Relaxed surfaces of Sc3AsTe2 (R-3m)

Miller indices refer to the conventional cell with roughly a = 4.0 Å, c = 29.6 Å. A slab's termination, or an adsorbate's site, needn't be the most stable one. Unless it was free, the lattice is the bulk crystal's, which may come from another functional.

A (01-12) slab (5 As, 15 Sc and 10 Te atoms), relaxed in r2SCAN+rVV10:
30
Lattice="4.0021 0 0 0 10.4056 0 0 0 31.4603" pbc="T T F"
Te 0 8.068 7.347
Sc 2.001 6.088 8.419
As 0 4.38 8.925
Sc 2.001 9.366 8.986
Sc 2.001 2.865 9.886
Te 0 0.682 10.32
Te 2.001 7.345 10.959
Sc 0 5.247 11.579
Sc 0 8.909 12.342
As 2.001 3.643 12.395
Sc 0 2.008 13.135
Te 2.001 10.349 13.861
Te 0 6.623 14.218
Sc 2.001 4.524 14.926
As 0 2.894 15.73
Sc 2.001 8.097 15.73
Sc 2.001 1.264 16.534
Te 0 9.57 17.242
Te 2.001 5.844 17.599
Sc 0 3.78 18.326
As 2.001 2.145 19.065
Sc 0 7.284 19.118
Sc 0 0.541 19.882
Te 2.001 8.848 20.502
Te 0 5.106 21.14
Sc 2.001 2.923 21.575
As 0 1.408 22.536
Sc 2.001 6.828 22.474
Sc 2.001 10.106 23.041
Te 0 8.125 24.113

A (0 1 -1 11) slab (10 As, 30 Sc and 20 Te atoms), relaxed in r2SCAN+rVV10 with the first 22 atoms held:
60
Lattice="8.0042 0 0 2.001 16.2616 0 0 0 25.8153" pbc="T T F"
Sc 2.001 0.44 11.122
Sc 6.003 0.44 11.122
Sc 4.002 5.437 11.826
Sc 8.004 5.437 11.826
Te 4.002 8.353 11.775
Te 8.004 8.353 11.775
Te 4.002 2.522 11.878
Te 8.004 2.522 11.878
Sc 2.001 10.434 12.531
Sc 6.003 10.434 12.531
As 4.002 12.214 12.908
As 8.004 12.214 12.908
Sc 2.001 13.993 13.285
Sc 6.003 13.993 13.285
Te 2.001 5.644 13.937
Te 6.003 5.644 13.937
Sc 2.001 2.729 13.989
Sc 6.003 2.729 13.989
Te 4.002 16.075 14.041
Te 8.004 16.075 14.041
Sc 4.002 7.726 14.693
Sc 8.004 7.726 14.693
Te 8.003 13.872 7.273
Te 8.006 8.26 7.453
Sc 8.004 11.035 7.813
As 2 1.283 8.412
Sc 6.156 15.896 8.373
Sc 9.853 15.895 8.372
As 6.005 1.48 8.511
Sc 3.929 3.026 9.145
Sc 8.077 3.038 9.141
Te 2.012 5.269 9.58
Te 5.992 5.259 9.582
Te 2.128 11.103 9.569
Te 5.876 11.098 9.569
Sc 1.867 8.17 9.682
Sc 6.138 8.153 9.678
Sc 8.003 13.172 10.322
Sc 4.003 13.158 10.482
As 2.004 14.912 10.785
As 6 14.912 10.785
As 1.998 9.515 15.03
As 6.006 9.516 15.03
Sc 8.003 11.269 15.333
Sc 4.003 11.255 15.493
Sc 3.867 0.013 16.137
Sc 2.135 16.257 16.134
Te 4.014 2.907 16.234
Te 7.994 2.897 16.236
Te 1.874 13.324 16.246
Te 6.13 13.33 16.246
Sc 1.929 5.128 16.674
Sc 6.076 5.14 16.67
As 4 6.685 17.305
As 8.006 6.883 17.403
Sc 2.153 8.533 17.443
Sc 5.85 8.532 17.443
Sc 4.002 13.392 18.002
Te 4 16.167 18.363
Te 4.003 10.556 18.542

A (0 2 -2 13) slab (16 As, 48 Sc and 32 Te atoms), relaxed in r2SCAN+rVV10:
96
Lattice="8.0042 0 0 2.001 25.2451 0 0 0 26.0433" pbc="T T F"
Te 2 22.106 7.868
Sc 2.002 24.849 7.874
Te 1.992 14.334 8.023
Te 6.012 14.346 8.026
Te 6.003 22.241 8.004
As 6.002 18.213 8.218
As 2.002 18.251 8.236
Sc 4.052 19.993 8.304
Sc 7.955 19.991 8.307
Sc 3.987 16.413 8.536
Sc 8.019 16.418 8.539
Sc 1.82 11.671 9.066
Sc 6.182 11.677 9.062
Te 2.082 0.858 9.154
Te 5.923 0.858 9.154
Te 2.002 8.797 9.349
Te 6.002 8.803 9.349
As 1.993 4.801 9.439
As 6.011 4.799 9.386
Sc 3.998 3.034 9.7
Sc 8.009 2.971 9.705
Sc 4.002 6.544 9.694
Sc 8.004 6.542 9.686
Sc 3.947 23.153 9.933
Sc 8.058 23.155 9.932
Te 4.002 12.317 10.832
Te 8.003 12.402 11.031
Sc 1.996 18.145 11.028
Sc 6.008 18.155 11.011
Sc 2.013 14.547 11.062
Sc 5.991 14.547 11.056
Te 3.993 20.377 11.094
Te 8.013 20.38 11.096
As 8.004 16.35 11.164
As 4.002 16.36 11.158
Sc 4.001 9.486 11.497
Sc 8.005 9.516 11.463
Te 2.002 23.903 12.018
Te 6.003 23.894 11.986
Sc 6.008 4.545 12.121
Sc 2.011 0.883 12.199
Sc 5.994 0.881 12.194
Sc 1.997 4.548 12.205
As 4 2.716 12.29
As 8.007 2.702 12.295
Te 4.006 6.764 12.526
Te 8.001 6.781 12.518
Sc 2.003 21.107 13.045
Sc 6.001 21.135 12.998
Te 1.997 10.233 13.517
Te 6.007 10.217 13.525
As 6 14.295 13.748
Sc 4.006 12.45 13.839
As 2.003 14.282 13.753
Sc 3.992 16.114 13.845
Sc 8.014 16.116 13.849
Sc 7.999 12.452 13.922
Te 6.003 18.34 14.025
Te 2.001 18.349 14.058
Sc 2.002 7.511 14.546
Sc 6.003 7.481 14.58
As 2.001 0.638 14.885
As 6.003 0.648 14.879
Te 4.011 21.865 14.949
Te 7.996 21.862 14.947
Sc 3.99 2.45 14.982
Sc 8.017 2.451 14.987
Te 6.005 4.595 15.012
Sc 1.996 24.087 15.033
Sc 6.008 24.098 15.016
Te 2.001 4.68 15.211
Sc 4.057 19.089 16.111
Sc 7.95 19.088 16.111
Sc 2.001 10.453 16.349
Sc 2.005 13.963 16.343
Sc 5.998 14.027 16.338
Sc 6.004 10.455 16.357
As 4.01 12.196 16.604
Te 4.001 8.2 16.694
Te 8.005 8.194 16.694
As 7.996 12.198 16.658
Te 3.922 16.139 16.889
Te 8.084 16.14 16.889
Sc 4.183 5.326 16.978
Sc 7.825 5.32 16.981
Sc 2.016 0.584 17.508
Sc 5.988 0.58 17.504
Sc 3.953 22.25 17.739
Sc 8.054 22.252 17.736
As 2.002 24.03 17.825
As 6.002 23.991 17.808
Te 4.011 2.664 18.02
Te 7.996 2.651 18.017
Te 2.001 20.001 18.039
Sc 6.003 17.394 18.169
Te 6.004 20.137 18.175

A (10-14) slab (5 As, 15 Sc and 10 Te atoms), relaxed in r2SCAN+rVV10:
30
Lattice="4.0021 0 0 0 11.1487 0 0 0 30.7839" pbc="T T F"
Sc 0 2.24 7.969
Te 0 4.931 8.571
As 2.001 1.134 9.073
Sc 2.001 6.94 9.301
Te 0 8.933 9.323
Sc 2.001 3.533 10.549
Sc 0 0.472 10.753
Te 2.001 6.161 11.982
As 0 2.733 12.22
Sc 0 8.286 12.202
Te 2.001 10.37 12.554
Sc 2.001 1.908 13.825
Sc 0 4.913 13.764
Te 0 7.613 15.081
As 2.001 4.138 15.392
Sc 2.001 9.712 15.392
Te 0 0.662 15.703
Sc 0 3.362 17.02
Sc 2.001 6.367 16.959
Te 2.001 9.054 18.23
As 0 5.543 18.564
Sc 0 11.138 18.582
Te 2.001 2.114 18.802
Sc 0 7.804 20.031
Sc 2.001 4.743 20.234
Sc 2.001 1.335 21.483
Te 0 10.491 21.46
As 2.001 7.141 21.711
Te 0 3.344 22.213
Sc 0 6.035 22.815

A (01-18) slab (5 As, 15 Sc and 10 Te atoms), relaxed in r2SCAN+rVV10:
30
Lattice="4.0021 0 0 0 13.7244 0 0 0 26.1694" pbc="T T F"
Te 0 2.59 7.365
As 0 6.534 7.921
Sc 2.001 4.657 8.015
Te 0 10.606 8.132
Sc 0 13.528 8.118
Sc 2.001 8.281 8.236
Te 2.001 0.292 10.033
Sc 2.001 11.121 10.317
Sc 0 2.476 10.384
As 2.001 4.277 10.605
Sc 0 6.089 10.674
Te 2.001 8.271 11.059
Te 0 11.628 12.457
Sc 2.001 0.085 12.963
As 0 1.914 13.085
Sc 0 8.776 13.085
Sc 2.001 3.743 13.206
Te 0 5.925 13.712
Te 2.001 9.282 15.11
Sc 0 11.464 15.495
As 2.001 13.276 15.564
Sc 0 1.352 15.785
Sc 2.001 6.432 15.852
Te 2.001 3.536 16.136
Sc 2.001 9.272 17.933
Te 0 6.947 18.037
Sc 0 4.025 18.051
As 0 11.018 18.249
Sc 2.001 12.896 18.154
Te 0 1.239 18.804

A (1 1 -2 18) slab (8 As, 24 Sc and 16 Te atoms), relaxed in r2SCAN+rVV10:
48
Lattice="6.9318 0 0 2.3106 15.719 0 0 0 24.3782" pbc="T T F"
Te 5.581 4.377 7.332
Te 3.555 9.763 7.524
As 5.707 14.847 7.625
Sc 4.347 1.551 7.774
Sc 4.708 7.077 7.869
Sc 4.582 12.449 8.114
Te 2.08 2.823 8.764
Te 7.031 8.206 8.879
Sc 0.859 5.417 9.018
As 2.329 13.328 8.999
Sc 3.571 15.658 9.013
Sc 8.321 10.85 9.294
Sc 6.952 14.243 9.99
Sc 4.545 3.963 10.094
Te 5.776 1.265 10.16
Te 3.332 6.611 10.242
As 5.922 11.766 10.263
Sc 4.638 9.392 10.35
Sc 3.601 12.659 11.396
Sc 1.103 2.408 11.518
Te 6.833 5.089 11.623
As 2.387 10.251 11.631
Te 4.658 15.449 11.618
Sc 8.025 7.858 11.718
As 5.7 8.736 12.747
Sc 6.994 11.129 12.66
Te 3.429 3.538 12.76
Te 8.186 13.898 12.756
Sc 4.674 0.861 12.86
Sc 4.486 6.328 12.983
Sc 3.449 9.595 14.028
As 2.165 7.222 14.116
Te 4.755 12.376 14.136
Te 6.932 2.003 14.218
Sc 3.542 15.025 14.285
Sc 1.135 4.744 14.388
Sc 6.698 8.137 15.085
Sc 4.516 3.33 15.365
As 5.758 5.66 15.379
Sc 7.228 13.57 15.36
Te 7.988 10.781 15.499
Te 3.697 0.445 15.614
Sc 3.505 6.538 16.264
Sc 3.379 11.91 16.509
Sc 1.429 1.717 16.604
As 2.38 4.14 16.753
Te 4.532 9.224 16.854
Te 2.506 14.61 17.046

A (01-15) slab (10 As, 30 Sc and 20 Te atoms), relaxed in r2SCAN+rVV10:
60
Lattice="8.0042 0 0 2.001 11.675 0 0 0 29.9597" pbc="T T F"
Sc 1.993 11.414 7.986
Te 2.003 8.705 8.27
Te 6.005 8.878 8.392
As 1.992 4.931 8.916
As 6.013 4.882 8.913
Sc 4.062 6.666 8.896
Sc 7.948 6.665 8.898
Te 2.083 1.036 9.19
Te 5.922 1.049 9.197
Sc 3.983 3.234 9.456
Sc 8.023 3.169 9.475
Sc 3.95 9.92 10.256
Sc 8.058 9.927 10.253
Te 3.996 7.287 11.642
Te 8.01 7.29 11.643
Sc 1.998 5.053 11.688
Sc 6.006 5.056 11.693
As 4.002 3.269 12.069
As 8.004 3.258 12.085
Sc 2.011 1.457 12.245
Sc 5.994 1.455 12.246
Te 2.002 10.907 12.24
Te 6.003 10.893 12.212
Sc 2.004 8.252 13.504
Sc 6 8.265 13.474
Te 1.998 5.547 14.615
Te 6.006 5.553 14.616
Sc 4.006 3.346 14.741
Sc 8.001 3.342 14.767
As 2.001 1.55 14.98
As 6.003 1.55 14.98
Sc 1.998 11.43 15.219
Sc 6.006 11.433 15.193
Te 4.005 9.228 15.344
Te 8.001 9.223 15.344
Sc 3.999 6.524 16.456
Sc 8.007 6.511 16.485
Sc 1.991 1.644 17.715
Sc 6.013 1.646 17.713
Te 4.001 3.869 17.72
Te 8.004 3.882 17.748
As 2.001 11.507 17.891
As 6.003 11.517 17.875
Te 2.007 7.489 18.317
Te 5.997 7.486 18.316
Sc 4.005 9.723 18.272
Sc 8.001 9.72 18.267
Sc 5.949 4.848 19.707
Sc 2.053 4.856 19.704
Sc 2.02 11.541 20.504
Sc 5.984 11.607 20.484
Te 1.92 2.065 20.769
Te 6.085 2.051 20.763
As 4.011 9.845 21.044
As 7.994 9.894 21.047
Sc 1.941 8.11 21.063
Sc 6.06 8.111 21.061
Te 8.002 5.898 21.568
Te 4 6.071 21.69
Sc 4.01 3.361 21.974

A (1 1 -2 12) slab (7 As, 21 Sc and 14 Te atoms), relaxed in r2SCAN+rVV10:
42
Lattice="6.9318 0 0 2.3106 12.923 0 0 0 26.0662" pbc="T T F"
Te 8.009 12.871 7.666
Sc 6.571 2.561 7.797
As 4.528 3.939 8.258
Te 3.399 7.827 8.557
Sc 2.403 10.469 8.591
Sc 3.606 1.561 9.155
Te 4.694 11.818 9.332
Sc 2.463 5.066 9.414
As 1.225 2.72 9.842
Sc 5.595 9.118 10.003
Te 6.913 6.576 10.25
Sc 6.923 0.375 10.528
Sc 5.782 3.823 10.73
Te 7.996 10.573 11.011
Sc 2.316 7.969 11.347
As 4.663 1.485 11.537
Te 3.482 5.334 12.009
Sc 5.723 12.086 12.138
Sc 2.336 2.591 12.318
Te 4.567 9.356 12.612
As 1.155 0.265 13.033
Sc 5.777 6.726 13.033
Te 6.986 4.096 13.454
Sc 2.285 10.861 13.748
Sc 5.83 1.366 13.928
Te 8.071 8.118 14.057
As 6.89 11.967 14.529
Sc 2.305 5.483 14.719
Te 3.557 2.879 15.055
Sc 5.771 9.629 15.336
Sc 2.319 0.154 15.538
Te 4.64 6.876 15.816
Sc 5.958 4.334 16.064
As 3.396 10.732 16.225
Te 6.859 1.634 16.734
Sc 2.159 8.386 16.653
Sc 7.947 11.891 16.911
Sc 2.219 2.983 17.475
Te 1.222 5.625 17.509
As 7.025 9.513 17.808
Sc 4.982 10.891 18.27
Te 3.544 0.581 18.4

A (20-25) slab (7 As, 21 Sc and 14 Te atoms), relaxed in r2SCAN+rVV10 with the first 17 atoms held:
42
Lattice="4.0021 0 0 -2.001 21.0978 0 0 0 27.8919" pbc="T T F"
Te 0 1.078 12.07
Sc 2.001 13.602 12.108
As 2.001 4.563 12.279
Te 0 8.047 12.488
Sc 0 16.621 12.45
Sc 2.001 10.074 13.113
Te 0 12.101 13.737
Sc 0 3.528 13.775
As 2.001 15.586 13.946
Sc 2.001 6.546 14.117
Te 0 19.071 14.155
Sc 0 0 14.779
Te 2.001 2.027 15.404
Sc 0 14.551 15.442
As 0 5.512 15.613
Te 2.001 8.996 15.822
Sc 2.001 17.57 15.784
Sc 2.001 4.646 8.053
As 0 3.294 8.885
Te 2.001 7.273 8.947
Sc 2.001 15.749 9.597
Sc 0 9.179 9.956
Te 2.001 11.135 10.32
Sc 2.001 2.628 10.56
As 0 14.521 10.575
Te 2.001 18.301 10.647
Sc 0 5.557 10.67
Sc 0 20.151 11.609
Sc 0 10.979 16.451
Te 2.001 13.017 16.953
Sc 2.001 4.467 17.168
As 0 16.562 17.313
Sc 0 7.537 17.441
Te 2.001 19.989 17.572
Sc 2.001 0.842 17.907
Sc 2.001 15.338 18.59
Te 0 2.745 18.917
As 2.001 6.635 18.998
Te 0 10.092 19.246
Sc 2.001 12.105 19.617
Sc 0 5.332 19.862
Te 0 14.092 20.442

A (1 1 -2 15) slab (16 As, 48 Sc and 32 Te atoms), relaxed in r2SCAN+rVV10:
96
Lattice="13.8636 0 0 -1.1553 14.2493 0 0 0 26.2983" pbc="T T F"
As -0.2 10.66 7.476
Te 4.707 5.747 7.833
Te 11.58 5.71 7.801
Te 6.839 0.404 8.108
Te 13.763 0.468 8.105
Sc 12.548 8.431 8.12
Sc 5.697 8.436 8.217
Sc 5.864 3.097 8.375
Sc 12.805 3.143 8.369
Sc 11.65 11.764 8.604
Sc 4.753 11.776 8.722
As 3.458 9.466 8.876
As 10.286 9.461 8.895
Te 1.279 4.328 9.271
Te 8.188 4.302 9.284
Sc 2.509 7.014 9.423
Sc 9.402 6.989 9.438
Sc 2.157 1.541 9.62
Sc 9.054 1.535 9.647
Te 2.286 13.202 9.563
Te 9.148 13.182 9.565
Sc 1.104 10.442 9.728
Sc 8.03 10.405 9.965
As 0.081 8.003 10.32
As 7.026 7.972 10.382
Sc 5.798 5.611 10.687
Sc 12.724 5.624 10.668
Te 4.541 2.86 10.807
Te 11.455 2.866 10.785
Sc 5.741 0.212 10.907
Sc 12.649 0.215 10.861
Te 5.775 11.8 11.33
Te 12.7 11.798 11.254
Sc 4.684 9.01 11.37
Sc 11.569 9.013 11.359
As 3.521 6.61 11.793
As 10.45 6.606 11.793
Sc 2.27 4.226 12.118
Sc 9.197 4.229 12.127
Te 1.099 1.467 12.214
Te 8.033 1.476 12.254
Sc 1.247 13.078 12.298
Sc 8.156 13.08 12.353
Te 2.305 10.376 12.626
Sc 1.195 7.605 12.738
Te 9.227 10.367 12.676
Sc 8.129 7.6 12.775
As 0.001 5.222 13.132
As 6.93 5.21 13.166
Sc 12.666 2.832 13.523
Te 11.569 0.065 13.622
Sc 5.737 2.827 13.56
Te 4.627 0.056 13.672
Sc 11.484 11.601 13.945
Te 12.763 8.956 14.044
Sc 4.529 11.603 14.001
Te 5.833 8.965 14.084
Sc 4.661 6.205 14.18
Sc 11.598 6.202 14.171
As 3.411 3.822 14.505
As 10.345 3.825 14.505
Sc 2.247 1.421 14.928
Sc 9.226 1.419 14.94
Te 0.001 12.881 14.968
Te 6.94 12.883 15.045
Sc 1.191 10.22 15.392
Sc 8.147 10.217 15.437
Te 2.391 7.572 15.491
Te 9.341 7.566 15.513
Sc 1.134 4.821 15.611
Sc 8.071 4.808 15.63
As -0.094 2.46 15.917
As 6.851 2.429 15.978
Sc 12.765 0.027 16.334
Sc 4.672 14.239 16.571
Sc 4.774 8.891 16.678
Sc 11.741 8.897 16.651
Te 3.49 11.479 16.736
Te 10.492 11.499 16.733
Sc 4.422 3.418 16.875
Sc 11.393 3.443 16.86
Te 5.653 6.103 17.028
Te 12.607 6.129 17.014
As 3.474 0.966 17.422
As 10.509 0.971 17.404
Sc 1.023 12.905 17.577
Sc 7.99 12.917 17.694
Sc 1.068 7.335 17.923
Sc 7.991 7.289 17.929
Sc 1.235 1.996 18.081
Sc 8.247 2.001 18.179
Te 0.093 10.028 18.19
Te 7.032 9.964 18.194
Te 2.225 4.685 18.465
Te 9.215 4.722 18.497
As 5.977 14.021 18.822

A (10-13) slab (10 As, 30 Sc and 20 Te atoms), relaxed in r2SCAN+rVV10 with the first 27 atoms held:
60
Lattice="4.0021 0 0 -2.001 32.1644 0 0 0 27.8342" pbc="T T F"
Sc 2.001 2.351 11.638
Sc 0 19.949 11.731
Sc 0 5.383 11.823
Te 2.001 22.006 12.249
As 0 25.496 12.277
Te 2.001 28.987 12.306
Sc 2.001 13.446 12.731
Sc 0 31.044 12.824
Sc 0 16.478 12.916
Te 0 0.936 13.342
As 2.001 4.427 13.37
Te 0 7.918 13.399
Sc 2.001 24.541 13.825
Sc 2.001 9.975 13.917
Sc 0 27.573 14.01
Te 0 12.031 14.435
As 2.001 15.522 14.464
Te 0 19.013 14.492
Sc 0 3.471 14.918
Sc 2.001 21.069 15.01
Sc 2.001 6.503 15.103
Te 0 23.126 15.529
As 2.001 26.617 15.557
Te 0 30.108 15.585
Sc 0 14.566 16.011
Sc 0 0 16.104
Sc 2.001 17.598 16.196
Sc 0 25.363 8.05
Te 0 28.031 8.809
As 2.001 24.056 8.95
Sc 2.001 4.402 9.062
Sc 2.001 29.987 9.718
Te 2.001 7.006 9.951
Sc 2.001 15.41 10.041
Te 0 31.959 9.982
As 0 3.188 10.055
Sc 2.001 26.406 10.62
Sc 0 23.469 10.66
Sc 0 8.955 10.83
Te 2.001 18.017 10.979
Te 2.001 10.925 11.079
As 0 14.297 11.161
Te 2.001 2.039 16.513
As 0 5.585 16.681
Te 2.001 9.019 16.758
Sc 0 10.989 17.004
Sc 0 25.66 17.167
Sc 2.001 28.743 17.272
As 0 16.749 17.779
Te 2.001 12.953 17.882
Te 2.001 20.123 17.852
Sc 2.001 4.44 18.026
Sc 0 22.091 18.096
Sc 2.001 15.551 18.799
As 0 27.925 18.876
Te 2.001 31.397 18.941
Te 2.001 24.036 19.008
Sc 2.001 1.259 19.218
Sc 2.001 26.672 19.812
Te 0 3.289 19.94

A (1 1 -2 15) slab (8 As, 24 Sc and 16 Te atoms), relaxed in r2SCAN+rVV10 with the first 20 atoms held:
48
Lattice="6.9318 0 0 -1.1553 14.2493 0 0 0 25.8599" pbc="T T F"
Te 0 5.958 10.749
Sc 5.777 3.207 10.847
As 4.621 0.802 11.286
Sc 2.311 12.646 11.724
Te 1.155 9.896 11.822
Sc 2.311 7.224 11.998
Te 3.466 4.553 12.174
Sc 2.311 1.802 12.272
As 0 13.646 12.711
Sc 5.777 11.241 13.149
Te 4.621 8.49 13.247
Sc 5.777 5.819 13.423
Te 0 3.148 13.599
Sc 5.777 0.397 13.697
As 3.466 12.241 14.136
Sc 2.311 9.836 14.574
Te 1.155 7.085 14.672
Sc 2.311 4.414 14.848
Te 3.466 1.742 15.024
Sc 1.155 13.241 15.122
Te 4.687 14.152 7.368
Sc -0.147 2.611 7.726
Te -0.097 8.84 7.68
Sc 5.878 11.535 7.955
Sc 5.816 5.98 8.211
As 4.517 3.659 8.318
Sc 3.619 1.196 8.923
Te 1.271 12.735 8.867
Te 3.39 7.364 9.188
Sc 2.146 9.966 9.215
Sc 2.281 4.583 9.451
As 1.218 2.173 9.877
Sc 5.782 14.056 10.229
Te 4.556 11.278 10.386
Sc 5.749 8.629 10.486
As -0.06 10.862 15.569
Sc 5.831 8.417 16.143
Sc 5.893 3.057 16.2
Te 4.645 5.633 16.187
Te 6.81 0.298 16.54
Sc 4.47 11.86 16.493
As 3.521 9.41 17.017
Sc 2.214 7.077 17.302
Sc 2.206 1.475 17.477
Te 1.229 4.138 17.677
Sc 1.28 10.435 17.801
Te 2.261 13.163 18.049
As 0.185 8.179 18.4
